Relaxed structures from a DFT study of the reaction Si-O + H2O → Si-OH + H-O of one molecule with one Si-O bond in amorphous Si4O5N2

They can include metastable forms, forms that only their symmetry keeps from distorting, and reference structures, such as a clean host or a free molecule. Many lattices were held, and may come from another functional. Learned potentials proposed many of the starting structures, and made any amorphous part.

A cell of the film with the gas or its products, at a minimum along the reaction's path (2 H, 20 N, 51 O and 40 Si atoms), relaxed in r2SCAN+rVV10:
113
Lattice="11.5754 -0.0399 0.2041 -0.0436 11.2367 -0.0769 0.205 -0.0752 11.602" pbc="T T T"
Si 11.507 6.299 0.249
N 1.163 5.145 0.26
O 4.831 6.035 0.334
O 3.212 8.776 0.267
O 0.687 7.763 0.379
O 8.976 8.009 0.423
O 8.959 1.271 0.512
Si 10.417 0.565 0.68
O 6.322 1.001 0.988
Si 2.002 8.315 1.224
O 6.094 8.776 1.374
N 10.315 5.981 1.521
Si 2.445 0.102 1.752
Si 4.182 6.026 1.83
Si 1.849 5.399 1.882
N 2.678 6.9 1.939
Si 9.48 7.492 1.877
O 11.135 3.157 2.008
N 1.49 9.832 1.953
O 3.983 11.105 2.009
N 3.288 4.481 2.161
N 10.992 0.396 2.302
Si 5.333 0.827 2.271
N 1.936 1.662 2.428
O 10.508 8.699 2.397
Si 10.729 4.661 2.593
Si 0.208 1.905 2.657
O 4.692 2.253 2.715
O 5.397 6.597 2.745
Si 6.433 7.862 2.675
Si 11.461 10.001 2.706
Si 3.21 2.9 2.939
N 8.118 7.337 2.892
N 0.639 5.311 3.095
O 6.213 0.135 3.419
O 9.675 4.318 3.806
O 3.459 8.71 4.034
N 6.546 8.759 4.16
O 11.586 10.106 4.325
H 2.737 8.162 4.391
N 11.452 2.361 4.501
Si 8.083 8.029 4.479
N 2.773 3.085 4.596
O 9.135 9.23 4.626
Si 6.278 10.366 4.598
Si 0.576 5.838 4.723
O 8.695 1.995 4.793
H 3.698 9.298 4.765
Si 9.891 3.096 4.874
Si 1.155 3.011 5.255
O 10.665 6.505 5.289
Si 10.365 9.963 5.347
N 1.4 7.132 5.504
O 4.992 10.459 5.585
O 7.416 11.035 5.551
O 0.737 4.536 5.668
O 8.139 6.997 5.719
O 10.025 0.143 6.028
Si 8.582 0.874 5.988
O 4.591 1.726 6.118
Si 3.346 2.738 6.192
O 9.86 3.583 6.432
Si 11.37 7.51 6.383
O 10.773 8.982 6.541
N 1.73 2.296 6.712
Si 4.854 0.318 6.841
O 3.822 3.885 7.238
Si 1.911 7.224 7.152
O 2.638 8.657 7.176
Si 8.025 6.675 7.293
N 8.459 1.563 7.545
O 3.488 11.09 7.544
O 7.223 5.295 7.555
O 2.845 6.135 7.803
N 0.307 7.263 7.797
O 6.049 0.414 7.924
Si 9.59 2.838 7.87
O 7.149 7.883 7.89
O 9.428 6.592 8.104
Si 3.466 9.598 8.143
Si 1.061 2.455 8.286
O 4.987 9.088 8.317
O 11.009 2.336 8.438
O 6.357 2.958 8.437
Si 3.029 4.663 8.417
Si 7.063 1.498 8.539
Si 7.247 4.258 8.803
Si 5.926 7.942 8.919
O 8.816 3.791 8.95
N 1.578 3.93 9.025
Si 10.583 7.21 9.104
O 1.654 1.237 9.211
O 5.063 6.615 9.175
O 2.819 9.641 9.594
O 9.901 8.604 9.66
N 3.706 4.668 10.005
O 7.409 1.262 10.101
O 6.599 4.846 10.167
Si 5.115 5.518 10.389
O 11.02 6.302 10.39
O 6.553 8.119 10.399
Si 2.204 4.112 10.669
Si 1.73 1.271 10.83
Si 3.547 10.033 10.976
O 5.171 10.243 10.989
Si 9.358 9.231 11.071
O 2.397 2.661 11.333
N 7.895 10.158 11.259
Si 7.75 0.619 11.545
O 11.742 1.304 11.473
Si 6.429 9.301 11.472
N 2.669 0.103 11.62
O 10.525 10.228 11.587

A cell of the film with the gas or its products, at a minimum along the reaction's path (2 H, 20 N, 51 O and 40 Si atoms), relaxed in r2SCAN+rVV10:
113
Lattice="11.5754 -0.0399 0.2041 -0.0436 11.2367 -0.0769 0.205 -0.0752 11.602" pbc="T T T"
N 1.173 5.133 0.245
Si 11.515 6.297 0.246
O 4.754 5.97 0.317
O 0.694 7.758 0.406
O 8.969 8.021 0.437
O 3.227 8.765 0.374
O 8.934 1.241 0.599
Si 10.397 0.549 0.692
O 6.26 1.103 0.818
Si 1.989 8.289 1.282
O 6.064 8.757 1.367
N 10.314 5.984 1.505
Si 2.395 0.119 1.705
Si 4.163 5.98 1.831
O 3.97 11.169 1.831
Si 1.836 5.369 1.892
Si 9.477 7.493 1.886
O 11.125 3.153 1.984
N 2.67 6.872 1.988
N 1.518 9.816 2.047
Si 5.364 0.853 2.151
N 3.27 4.446 2.185
N 11.024 0.38 2.287
N 1.928 1.664 2.4
O 10.518 8.691 2.421
Si 0.202 1.909 2.638
Si 10.715 4.658 2.571
Si 6.432 7.832 2.648
O 4.708 2.234 2.706
O 5.387 6.565 2.717
Si 11.459 9.999 2.752
Si 3.22 2.859 2.946
N 8.109 7.321 2.891
N 0.618 5.291 3.088
O 6.307 0.046 3.157
H 3.989 10.273 3.292
O 9.656 4.323 3.771
N 6.474 8.719 4.129
O 4.27 10.238 4.215
O 11.501 10.152 4.367
Si 5.946 10.336 4.431
N 11.437 2.355 4.477
Si 8.006 8.036 4.478
N 2.793 2.963 4.613
O 9.036 9.25 4.604
O 8.649 2.029 4.697
Si 0.568 5.825 4.719
Si 9.868 3.089 4.827
Si 1.154 2.973 5.243
O 10.656 6.479 5.305
Si 10.25 9.965 5.351
O 7.088 0.012 5.472
N 1.387 7.13 5.479
O 0.784 4.512 5.646
O 8.106 7.019 5.731
Si 8.358 0.906 5.86
H 4.502 9.459 5.909
O 9.769 0.107 5.996
O 4.518 1.401 6.128
Si 3.323 2.504 6.196
O 5.287 9.986 6.176
O 9.85 3.587 6.379
Si 11.375 7.521 6.365
O 10.706 8.968 6.521
N 1.668 2.19 6.688
Si 4.881 0.146 7.07
Si 1.924 7.118 7.108
O 2.779 8.483 7.214
O 3.832 3.616 7.273
Si 8.015 6.685 7.301
N 8.332 1.625 7.425
O 7.21 5.303 7.562
O 2.824 5.926 7.637
O 3.455 10.953 7.691
Si 9.533 2.821 7.792
N 0.328 7.275 7.785
O 7.119 7.87 7.925
O 9.427 6.601 8.1
O 6.014 0.408 8.157
Si 0.985 2.38 8.253
Si 3.424 9.453 8.283
O 10.934 2.275 8.376
Si 3.017 4.506 8.362
O 6.315 2.977 8.499
O 4.959 9.059 8.549
Si 7.07 1.542 8.564
Si 7.24 4.269 8.812
O 8.805 3.779 8.906
N 1.539 3.845 8.997
Si 5.93 7.881 8.992
Si 10.594 7.217 9.091
O 1.564 1.158 9.181
O 5.024 6.57 9.179
O 9.893 8.598 9.659
O 2.7 9.46 9.692
N 3.681 4.592 9.957
O 7.601 1.316 10.066
O 6.598 4.854 10.182
Si 5.076 5.456 10.374
O 11.046 6.316 10.38
O 6.568 8.043 10.463
Si 2.172 4.065 10.639
Si 1.656 1.232 10.794
Si 3.498 9.974 11.011
O 5.123 10.2 10.985
Si 9.334 9.227 11.062
N 7.861 10.16 11.233
O 2.359 2.607 11.296
Si 7.763 0.633 11.515
O 11.678 1.314 11.452
Si 6.405 9.286 11.469
N 2.557 0.036 11.581
O 10.5 10.222 11.581

A cell of the film after the reaction (2 H, 20 N, 51 O and 40 Si atoms), relaxed in r2SCAN+rVV10:
113
Lattice="11.5754 -0.0399 0.2041 -0.0436 11.2367 -0.0769 0.205 -0.0752 11.602" pbc="T T T"
N 1.159 5.129 0.243
Si 11.5 6.295 0.242
O 4.784 5.947 0.328
O 3.204 8.746 0.309
O 0.682 7.751 0.402
O 8.956 8.023 0.432
O 8.932 1.238 0.632
Si 10.396 0.548 0.709
O 6.254 1.113 0.796
Si 1.993 8.28 1.26
O 6.041 8.753 1.325
N 10.299 5.98 1.504
Si 2.435 0.089 1.726
Si 4.164 5.967 1.831
O 4.001 11.151 1.76
Si 1.838 5.362 1.885
Si 9.464 7.494 1.881
O 11.146 3.142 1.99
N 2.675 6.864 1.965
Si 5.36 0.828 2.132
N 1.532 9.79 2.054
N 3.271 4.436 2.186
N 11.042 0.371 2.296
N 1.953 1.642 2.417
O 10.51 8.684 2.421
Si 0.229 1.896 2.643
Si 10.723 4.652 2.561
Si 6.4 7.856 2.623
O 4.723 2.217 2.704
O 5.373 6.579 2.722
Si 11.472 9.982 2.747
N 8.079 7.351 2.876
Si 3.24 2.839 2.95
O 6.354 0.049 3.116
N 0.62 5.295 3.081
O 9.67 4.319 3.764
N 6.422 8.756 4.106
O 4.318 10.628 4.278
O 11.502 10.119 4.367
Si 5.971 10.401 4.409
N 11.468 2.354 4.482
Si 7.968 8.069 4.451
N 2.83 2.956 4.622
O 8.996 9.285 4.584
O 8.685 2.036 4.688
Si 0.56 5.809 4.715
H 3.765 9.983 4.738
Si 9.902 3.096 4.822
Si 1.19 2.964 5.248
O 10.631 6.433 5.302
Si 10.237 9.955 5.336
O 7.133 0.038 5.439
N 1.352 7.125 5.48
O 0.812 4.504 5.643
O 8.077 7.054 5.71
Si 8.396 0.924 5.853
O 9.795 0.106 5.997
O 4.601 1.467 6.197
Si 3.364 2.53 6.213
O 5.383 9.972 6.241
O 9.868 3.599 6.372
Si 11.329 7.491 6.356
O 10.646 8.932 6.5
N 1.706 2.191 6.699
H 6.025 9.47 6.778
Si 4.923 0.161 7.079
Si 1.875 7.131 7.116
O 2.662 8.532 7.197
O 3.833 3.685 7.264
Si 7.969 6.711 7.278
N 8.354 1.631 7.421
O 7.177 5.328 7.559
O 3.466 10.979 7.633
O 2.803 5.981 7.691
Si 9.551 2.834 7.783
N 0.27 7.248 7.776
O 7.025 7.908 7.846
O 9.355 6.643 8.115
O 6.042 0.392 8.203
Si 3.38 9.483 8.227
Si 1.003 2.382 8.256
O 10.951 2.284 8.365
Si 3.009 4.538 8.375
O 6.331 2.973 8.48
O 4.898 9.021 8.517
Si 7.098 1.546 8.571
Si 7.243 4.274 8.796
O 8.813 3.805 8.879
N 1.54 3.852 8.999
Si 5.885 7.868 8.987
Si 10.553 7.224 9.096
O 1.568 1.161 9.191
O 5.029 6.539 9.19
O 2.679 9.529 9.648
O 9.878 8.617 9.66
N 3.678 4.584 9.972
O 7.65 1.344 10.069
O 6.606 4.834 10.18
Si 5.084 5.426 10.388
O 11.012 6.32 10.382
O 6.578 8.066 10.42
Si 2.165 4.057 10.645
Si 1.642 1.224 10.808
O 5.106 10.197 10.933
Si 3.477 9.987 10.986
Si 9.323 9.238 11.069
N 7.853 10.174 11.223
O 2.343 2.602 11.307
O 11.659 1.316 11.449
Si 6.391 9.304 11.438
Si 7.769 0.648 11.522
N 2.526 0.022 11.596
O 10.491 10.221 11.598

A cell of the film with the gas or its products, at a minimum along the reaction's path (2 H, 20 N, 51 O and 40 Si atoms), relaxed in r2SCAN+rVV10:
113
Lattice="11.5754 -0.0399 0.2041 -0.0436 11.2367 -0.0769 0.205 -0.0752 11.602" pbc="T T T"
N 1.088 5.114 0.276
O 4.731 6.006 0.338
Si 11.421 6.257 0.259
O 3.136 8.748 0.313
O 8.894 1.268 0.427
O 0.604 7.728 0.375
O 8.901 7.997 0.451
Si 10.335 0.534 0.644
O 6.273 0.917 1.046
Si 1.902 8.28 1.236
O 6.056 8.783 1.387
N 10.231 5.948 1.533
Si 2.336 0.075 1.749
Si 4.091 6.002 1.833
Si 1.761 5.373 1.905
Si 9.413 7.468 1.897
O 11.051 3.131 2.002
N 2.59 6.88 1.971
N 1.416 9.791 2.002
O 3.874 11.061 2.007
N 3.207 4.459 2.178
N 10.959 0.379 2.255
Si 5.216 0.781 2.283
N 1.863 1.644 2.425
O 10.471 8.629 2.433
O 8.438 10.682 2.475
Si 0.138 1.883 2.641
Si 10.64 4.627 2.603
H 7.476 10.753 2.576
O 4.604 2.22 2.712
O 5.3 6.606 2.738
Si 6.386 7.833 2.665
Si 11.365 9.974 2.713
Si 3.124 2.874 2.949
N 8.048 7.294 2.909
H 8.811 0.26 2.961
N 0.548 5.27 3.109
O 6.023 0.06 3.477
O 9.581 4.26 3.81
N 6.453 8.696 4.174
O 11.442 10.133 4.323
N 11.363 2.307 4.491
Si 7.986 7.94 4.519
N 2.679 3.052 4.605
Si 0.485 5.805 4.737
Si 6.137 10.28 4.66
O 8.617 1.907 4.782
O 9.06 9.084 4.786
Si 9.802 3.032 4.874
Si 1.055 2.971 5.255
O 10.579 6.497 5.3
Si 10.285 9.909 5.398
N 1.33 7.067 5.52
O 4.867 10.342 5.645
O 7.299 10.983 5.555
O 0.608 4.484 5.667
O 7.985 6.864 5.723
Si 8.468 0.811 6.012
O 9.902 0.077 6.08
O 4.461 1.627 6.1
Si 3.241 2.667 6.197
O 9.747 3.508 6.434
Si 11.323 7.475 6.401
O 10.82 8.98 6.581
N 1.619 2.25 6.711
Si 4.727 0.238 6.862
Si 1.845 7.146 7.155
O 2.56 8.578 7.212
O 3.741 3.78 7.267
Si 7.932 6.608 7.311
N 8.337 1.514 7.561
O 7.117 5.245 7.604
O 3.376 11.029 7.598
O 2.787 6.048 7.782
N 0.238 7.183 7.815
O 5.931 0.367 7.932
Si 9.483 2.777 7.882
O 7.08 7.837 7.911
O 9.348 6.535 8.099
Si 3.376 9.526 8.17
Si 0.961 2.409 8.289
O 4.906 9.035 8.344
O 10.908 2.284 8.445
O 6.243 2.917 8.444
Si 2.948 4.59 8.425
Si 6.936 1.453 8.554
Si 7.148 4.198 8.837
Si 5.847 7.885 8.931
O 8.716 3.727 8.969
N 1.485 3.881 9.036
Si 10.505 7.145 9.107
O 1.577 1.194 9.202
O 4.994 6.548 9.173
O 2.736 9.557 9.627
O 9.82 8.536 9.665
N 3.617 4.618 10.015
O 7.251 1.239 10.125
O 6.505 4.772 10.21
Si 5.026 5.465 10.398
O 10.928 6.242 10.404
O 6.446 8.055 10.425
Si 2.114 4.07 10.68
Si 1.645 1.234 10.82
Si 3.463 9.988 10.994
O 5.086 10.209 11.003
Si 9.284 9.195 11.063
N 7.815 10.122 11.191
O 2.318 2.617 11.338
O 11.657 1.286 11.442
Si 7.673 0.575 11.539
Si 6.358 9.272 11.459
N 2.564 0.054 11.62
O 10.456 10.197 11.556

A cell of the film with the gas or its products, at a minimum along the reaction's path (2 H, 20 N, 51 O and 40 Si atoms), relaxed in r2SCAN+rVV10:
113
Lattice="11.5754 -0.0399 0.2041 -0.0436 11.2367 -0.0769 0.205 -0.0752 11.602" pbc="T T T"
N 2.549 0.192 0.089
Si 11.459 6.266 0.247
O 3.164 8.748 0.241
N 1.124 5.144 0.258
O 4.762 5.991 0.328
O 8.95 1.201 0.423
O 0.623 7.749 0.372
O 8.935 7.934 0.447
Si 10.388 0.481 0.664
O 6.334 0.97 1
Si 1.944 8.317 1.2
O 6.111 8.634 1.42
N 10.28 5.924 1.518
Si 2.495 0.119 1.831
Si 4.09 5.97 1.814
Si 1.759 5.444 1.896
Si 9.472 7.423 1.889
O 11.043 3.11 2.017
N 2.627 6.931 1.95
N 1.485 9.826 1.975
O 4.386 2.334 2.111
N 3.154 4.524 2.189
N 10.889 0.329 2.313
H 6.163 9.999 2.327
O 4.001 11.176 2.267
Si 5.386 1.044 2.368
N 1.807 1.633 2.425
O 10.473 8.648 2.406
Si 10.67 4.615 2.607
Si 0.106 1.844 2.657
O 5.338 6.458 2.746
Si 6.447 7.639 2.703
Si 11.431 9.96 2.707
Si 3.076 2.897 2.832
N 8.124 7.182 2.914
O 6.261 10.735 2.979
N 0.562 5.3 3.103
O 6.101 1.817 3.639
H 7.04 1.7 3.837
O 9.62 4.285 3.833
N 6.492 8.487 4.235
O 11.527 10.017 4.326
N 11.383 2.304 4.508
N 2.735 3.005 4.549
Si 8.068 7.817 4.531
Si 6.261 10.134 4.541
Si 0.539 5.797 4.74
O 9.077 9.054 4.69
O 8.653 1.946 4.778
Si 9.848 3.059 4.893
Si 1.118 2.941 5.234
O 10.626 6.47 5.306
Si 10.312 9.851 5.347
O 4.943 10.423 5.407
O 7.372 10.984 5.359
N 1.365 7.068 5.541
O 0.689 4.466 5.646
O 8.106 6.768 5.746
Si 8.526 0.788 5.943
O 9.95 0.043 5.977
O 4.553 1.681 6.107
Si 3.31 2.684 6.157
Si 11.35 7.457 6.406
O 9.799 3.506 6.461
O 10.756 8.931 6.574
Si 4.819 0.233 6.714
N 1.695 2.237 6.699
O 3.774 3.822 7.224
Si 1.867 7.147 7.183
Si 7.974 6.519 7.331
O 2.576 8.576 7.276
O 3.474 10.987 7.433
N 8.409 1.449 7.51
O 7.163 5.153 7.61
O 6.036 0.276 7.788
O 2.806 6.06 7.824
N 0.253 7.184 7.822
Si 9.546 2.715 7.88
O 7.098 7.76 7.869
Si 3.451 9.553 8.147
O 9.366 6.469 8.152
Si 1.037 2.377 8.289
O 4.962 9.008 8.345
O 10.978 2.219 8.431
Si 2.982 4.581 8.415
Si 7.005 1.35 8.496
O 6.292 2.81 8.456
Si 7.184 4.102 8.845
Si 5.895 7.846 8.922
O 8.754 3.627 8.984
N 1.52 3.868 9.027
Si 10.524 7.128 9.113
O 1.675 1.194 9.241
O 5.04 6.52 9.187
O 2.844 9.741 9.604
O 9.837 8.521 9.666
O 7.345 1.067 10.049
N 3.654 4.588 10.004
O 6.531 4.705 10.201
Si 5.064 5.421 10.397
O 10.958 6.234 10.402
O 6.545 8.023 10.399
Si 2.143 4.076 10.676
Si 1.749 1.225 10.87
Si 3.565 10.033 11.005
Si 9.335 9.151 11.087
O 5.194 10.158 11.066
N 7.88 10.067 11.319
O 2.321 2.648 11.379
Si 7.707 0.541 11.54
O 11.756 1.188 11.493
Si 6.436 9.187 11.486
O 10.516 10.136 11.586

A cell of the film after the reaction (2 H, 20 N, 51 O and 40 Si atoms), relaxed in r2SCAN+rVV10:
113
Lattice="11.5754 -0.0399 0.2041 -0.0436 11.2367 -0.0769 0.205 -0.0752 11.602" pbc="T T T"
N 2.54 0.193 0.092
O 3.161 8.75 0.239
N 1.131 5.147 0.27
O 4.775 5.997 0.337
Si 11.464 6.269 0.257
O 8.95 1.21 0.438
O 0.629 7.75 0.384
O 8.94 7.939 0.458
Si 10.391 0.495 0.676
O 6.335 0.995 1.034
Si 1.951 8.318 1.209
O 6.104 8.6 1.419
N 10.288 5.93 1.529
Si 2.483 0.12 1.83
Si 4.101 5.971 1.821
Si 1.769 5.446 1.905
Si 9.478 7.427 1.898
O 11.059 3.124 2.029
N 2.641 6.933 1.957
N 1.488 9.827 1.984
N 3.164 4.518 2.188
O 3.989 11.182 2.248
N 10.911 0.342 2.32
O 4.478 2.369 2.256
H 6.124 9.934 2.313
Si 5.394 0.986 2.414
N 1.83 1.646 2.433
O 10.477 8.657 2.411
Si 10.682 4.627 2.623
Si 0.121 1.859 2.669
Si 6.457 7.626 2.717
Si 11.435 9.967 2.716
O 5.35 6.438 2.763
Si 3.09 2.902 2.859
N 8.134 7.175 2.925
O 6.241 10.682 2.947
N 0.576 5.314 3.116
O 6.132 1.532 3.8
O 9.64 4.305 3.853
H 5.934 2.443 4.037
N 6.505 8.489 4.241
O 11.534 10.022 4.334
N 11.401 2.322 4.516
Si 8.079 7.817 4.542
Si 6.284 10.148 4.535
N 2.744 3.023 4.572
O 9.102 9.039 4.7
O 8.67 1.978 4.797
Si 0.548 5.817 4.753
Si 9.86 3.072 4.912
Si 1.122 2.962 5.249
O 10.637 6.493 5.316
Si 10.318 9.866 5.357
O 4.96 10.442 5.396
O 7.411 10.943 5.376
N 1.375 7.087 5.553
O 0.702 4.488 5.662
O 8.111 6.758 5.75
Si 8.525 0.805 5.923
O 9.958 0.063 5.97
O 4.561 1.704 6.118
Si 3.303 2.691 6.185
Si 11.36 7.48 6.416
O 9.825 3.526 6.482
O 10.771 8.956 6.59
Si 4.837 0.243 6.707
N 1.691 2.249 6.715
O 3.776 3.832 7.243
Si 1.872 7.161 7.196
Si 7.982 6.517 7.337
O 2.587 8.585 7.287
O 3.488 10.998 7.422
N 8.411 1.457 7.507
O 7.172 5.149 7.618
O 6.045 0.284 7.789
O 2.806 6.07 7.84
N 0.257 7.2 7.833
Si 9.55 2.718 7.886
O 7.1 7.758 7.864
Si 3.467 9.569 8.146
O 9.369 6.477 8.165
Si 1.033 2.385 8.304
O 4.975 9.02 8.346
Si 2.981 4.592 8.431
Si 7.018 1.35 8.506
O 10.978 2.22 8.451
O 6.298 2.809 8.473
Si 7.192 4.102 8.857
Si 5.903 7.854 8.921
O 8.759 3.627 8.998
N 1.522 3.874 9.043
Si 10.528 7.14 9.124
O 1.678 1.2 9.247
O 5.045 6.531 9.196
O 2.862 9.762 9.603
O 9.838 8.532 9.681
N 3.658 4.599 10.018
O 7.344 1.061 10.065
O 6.537 4.713 10.208
Si 5.07 5.43 10.404
O 10.965 6.243 10.412
O 6.56 8.035 10.395
Si 2.149 4.08 10.69
Si 1.747 1.231 10.874
Si 3.57 10.04 11.012
Si 9.338 9.161 11.104
O 5.199 10.161 11.089
O 2.333 2.649 11.387
N 7.88 10.073 11.351
O 11.755 1.204 11.498
Si 6.441 9.184 11.496
Si 7.703 0.551 11.567
O 10.518 10.147 11.6
